Relaxed structures: Im-3m Li(110) on C2/m NiPS3(001)

13 cells of Li(110) on 2 of NiPS3(001), with [1-13] along [100]; the film is strained by +4.8% and +0.2% in the plane and −0.8% along its normal. The learned potential PET-MAD placed the film on the substrate, for up to three pairs of terminations. DFT then relaxed up to 6 Å on each side of the interface, with the rest of the substrate held and the rest of the film rigid, and the same atoms of each slab alone.

The interface (Li65Ni32P32S96), relaxed in r2SCAN+rVV10:
225
Lattice="5.8008 0 0 0 20.0824 0 0 0 48" pbc="T T F"
S 2.509 0.794 7.008
S 5.338 2.51 7.001
S 2.509 4.227 7.008
S 5.409 5.814 7.008
S 2.437 7.531 7.001
S 5.409 9.248 7.008
S 2.509 10.835 7.008
S 5.338 12.552 7.001
S 2.509 14.268 7.008
S 5.409 15.856 7.008
S 2.437 17.572 7.001
S 5.409 19.289 7.008
P 1.52 2.51 7.451
P 4.42 7.531 7.451
P 1.52 12.552 7.451
P 4.42 17.572 7.451
Ni 4.413 0.839 8.53
Ni 4.413 4.181 8.53
Ni 1.512 5.86 8.53
Ni 1.512 9.202 8.53
Ni 4.413 10.88 8.53
Ni 4.413 14.223 8.53
Ni 1.512 15.901 8.53
Ni 1.512 19.243 8.53
P 1.505 2.51 9.61
P 4.405 7.531 9.61
P 1.505 12.552 9.61
P 4.405 17.572 9.61
S 0.516 0.794 10.052
S 3.488 2.51 10.06
S 0.516 4.227 10.052
S 3.416 5.814 10.052
S 0.587 7.531 10.06
S 3.416 9.248 10.052
S 0.516 10.835 10.052
S 3.488 12.552 10.06
S 0.516 14.268 10.052
S 3.416 15.856 10.052
S 0.587 17.572 10.06
S 3.416 19.289 10.052
S 4.422 0.794 13.338
S 1.45 2.51 13.33
S 4.422 4.227 13.338
S 1.521 5.814 13.338
S 4.35 7.531 13.33
S 1.521 9.248 13.338
S 4.422 10.835 13.338
S 1.45 12.552 13.33
S 4.422 14.268 13.338
S 1.521 15.856 13.338
S 4.35 17.572 13.33
S 1.521 19.289 13.338
P 3.433 2.51 13.781
P 0.532 7.531 13.781
P 3.433 12.552 13.781
P 0.532 17.572 13.781
Ni 0.525 0.839 14.86
Ni 0.525 4.181 14.86
Ni 3.425 5.86 14.86
Ni 3.425 9.202 14.86
Ni 0.525 10.88 14.86
Ni 0.525 14.223 14.86
Ni 3.425 15.901 14.86
Ni 3.425 19.243 14.86
P 3.418 2.51 15.939
P 0.517 7.531 15.939
P 3.418 12.552 15.939
P 0.517 17.572 15.939
S 2.429 0.794 16.382
S 5.401 2.51 16.39
S 2.429 4.227 16.382
S 5.329 5.814 16.382
S 2.5 7.531 16.39
S 5.329 9.248 16.382
S 2.429 10.835 16.382
S 5.401 12.552 16.39
S 2.429 14.268 16.382
S 5.329 15.856 16.382
S 2.5 17.572 16.39
S 5.329 19.289 16.382
S 0.534 0.794 19.668
S 3.363 2.51 19.66
S 0.534 4.227 19.668
S 3.434 5.814 19.668
S 0.462 7.531 19.66
S 3.434 9.248 19.668
S 0.534 10.835 19.668
S 3.363 12.552 19.66
S 0.534 14.268 19.668
S 3.434 15.856 19.668
S 0.462 17.572 19.66
S 3.434 19.289 19.668
P 5.345 2.51 20.11
P 2.445 7.531 20.11
P 5.345 12.552 20.11
P 2.445 17.572 20.11
Ni 2.438 0.839 21.19
Ni 2.438 4.181 21.19
Ni 5.338 5.86 21.19
Ni 5.338 9.202 21.19
Ni 2.438 10.88 21.19
Ni 2.438 14.223 21.19
Ni 5.338 15.901 21.19
Ni 5.338 19.243 21.19
P 5.331 2.51 22.269
P 2.43 7.531 22.269
P 5.331 12.552 22.269
P 2.43 17.572 22.269
S 4.342 0.794 22.712
S 1.513 2.51 22.72
S 4.342 4.227 22.712
S 1.441 5.814 22.712
S 4.413 7.531 22.72
S 1.441 9.248 22.712
S 4.342 10.835 22.712
S 1.513 12.552 22.72
S 4.342 14.268 22.712
S 1.441 15.856 22.712
S 4.413 17.572 22.72
S 1.441 19.289 22.712
S 5.291 12.552 25.948
S 2.402 17.567 25.937
S 2.431 0.795 26.013
S 5.264 2.493 26.001
S 2.405 4.213 25.994
S 2.449 10.835 25.981
S 2.455 14.271 25.968
S 5.373 15.847 25.979
S 5.364 19.274 25.971
S 5.333 5.865 26.166
S 2.441 7.533 26.158
S 5.348 9.186 26.168
P 1.468 12.555 26.403
P 4.372 17.563 26.391
P 1.442 2.502 26.472
P 4.368 7.527 26.843
Ni 4.354 0.827 27.425
Ni 4.304 4.121 27.424
Ni 4.35 10.933 27.437
Ni 4.351 14.217 27.408
Ni 1.457 15.93 27.42
Ni 1.43 19.204 27.427
Ni 1.449 5.854 27.515
Ni 1.491 9.214 27.535
P 1.433 12.588 28.598
P 4.327 17.567 28.588
P 1.401 2.463 28.694
S 0.389 0.737 29.044
S 3.28 5.545 28.981
S 3.343 9.512 28.991
S 0.407 10.884 29.042
S 0.419 14.304 29.005
S 3.325 15.849 29.006
S 0.509 17.566 29.039
S 3.318 19.287 29.009
S 3.393 2.396 29.088
S 0.365 4.193 29.088
S 0.705 7.58 29.124
S 3.411 12.654 29.058
P 4.283 7.539 29.174
Li 2.106 6.613 30.852
Li 4.544 5.009 30.965
Li 2.641 9.601 31.247
Li 1.368 3.707 31.327
Li 5.383 8.007 31.344
Li 0.882 0.558 31.4
Li 3.96 2.018 31.381
Li 5.755 11.14 31.398
Li 0.316 14.305 31.432
Li 3.337 15.877 31.429
Li 0.571 17.483 31.448
Li 3.589 19.049 31.422
Li 3.096 12.724 31.459
Li 3.19 4.081 33.742
Li 0.494 5.659 33.675
Li 3.585 7.13 33.653
Li 2.688 0.965 33.811
Li 0.027 2.525 33.779
Li 1.028 8.739 33.807
Li 4.168 10.202 33.801
Li 1.523 11.751 33.804
Li 4.664 13.267 33.848
Li 1.956 14.804 33.836
Li 5.035 16.357 33.825
Li 2.325 17.915 33.832
Li 5.396 19.482 33.816
Li 1.206 0.204 36.284
Li 4.329 1.749 36.284
Li 1.652 3.294 36.284
Li 4.776 4.839 36.284
Li 2.098 6.383 36.284
Li 5.222 7.928 36.284
Li 2.544 9.473 36.284
Li 5.668 11.018 36.284
Li 2.991 12.563 36.284
Li 0.313 14.107 36.284
Li 3.437 15.652 36.284
Li 0.759 17.197 36.284
Li 3.883 18.742 36.284
Li 2.774 0.965 38.691
Li 0.097 2.51 38.691
Li 3.22 4.055 38.691
Li 0.543 5.6 38.691
Li 3.666 7.144 38.691
Li 0.989 8.689 38.691
Li 4.113 10.234 38.691
Li 1.435 11.779 38.691
Li 4.559 13.324 38.691
Li 1.881 14.868 38.691
Li 5.005 16.413 38.691
Li 2.328 17.958 38.691
Li 5.451 19.503 38.691
Li 1.208 0.198 41.046
Li 4.331 1.743 41.046
Li 1.654 3.288 41.046
Li 4.777 4.832 41.046
Li 2.1 6.377 41.046
Li 5.224 7.922 41.046
Li 2.546 9.467 41.046
Li 5.67 11.012 41.046
Li 2.993 12.556 41.046
Li 0.315 14.101 41.046
Li 3.439 15.646 41.046
Li 0.762 17.191 41.046
Li 3.885 18.736 41.046

The strained slab of Im-3m Li(110) alone (Li65), relaxed in r2SCAN+rVV10:
65
Lattice="5.8008 0 0 0 20.0824 0 0 0 23.04" pbc="T T F"
Li 1.069 0.423 6.761
Li 4.191 1.968 6.767
Li 1.515 3.507 6.771
Li 4.644 5.037 6.769
Li 1.98 6.581 6.771
Li 5.11 8.118 6.774
Li 2.439 9.662 6.771
Li 5.562 11.205 6.769
Li 2.882 12.757 6.767
Li 0.198 14.309 6.766
Li 3.317 15.861 6.764
Li 0.634 17.41 6.764
Li 3.75 18.961 6.762
Li 2.774 0.933 9.119
Li 0.085 2.494 9.122
Li 3.197 4.055 9.125
Li 0.512 5.62 9.127
Li 3.628 7.175 9.127
Li 0.954 8.718 9.121
Li 4.09 10.246 9.124
Li 1.429 11.774 9.123
Li 4.568 13.296 9.121
Li 1.902 14.827 9.12
Li 5.029 16.36 9.12
Li 2.35 17.905 9.121
Li 5.465 19.457 9.12
Li 1.196 0.196 11.517
Li 4.32 1.74 11.517
Li 1.643 3.285 11.517
Li 4.766 4.83 11.517
Li 2.089 6.375 11.517
Li 5.212 7.92 11.517
Li 2.535 9.464 11.517
Li 5.659 11.009 11.517
Li 2.981 12.554 11.517
Li 0.304 14.099 11.517
Li 3.427 15.643 11.517
Li 0.75 17.188 11.517
Li 3.874 18.733 11.517
Li 2.765 0.956 13.924
Li 0.087 2.501 13.924
Li 3.211 4.046 13.924
Li 0.533 5.591 13.924
Li 3.657 7.136 13.924
Li 0.98 8.68 13.924
Li 4.103 10.225 13.924
Li 1.426 11.77 13.924
Li 4.549 13.315 13.924
Li 1.872 14.86 13.924
Li 4.996 16.404 13.924
Li 2.318 17.949 13.924
Li 5.442 19.494 13.924
Li 1.198 0.189 16.279
Li 4.322 1.734 16.279
Li 1.645 3.279 16.279
Li 4.768 4.824 16.279
Li 2.091 6.368 16.279
Li 5.214 7.913 16.279
Li 2.537 9.458 16.279
Li 5.66 11.003 16.279
Li 2.983 12.548 16.279
Li 0.306 14.092 16.279
Li 3.43 15.637 16.279
Li 0.752 17.182 16.279
Li 3.876 18.727 16.279
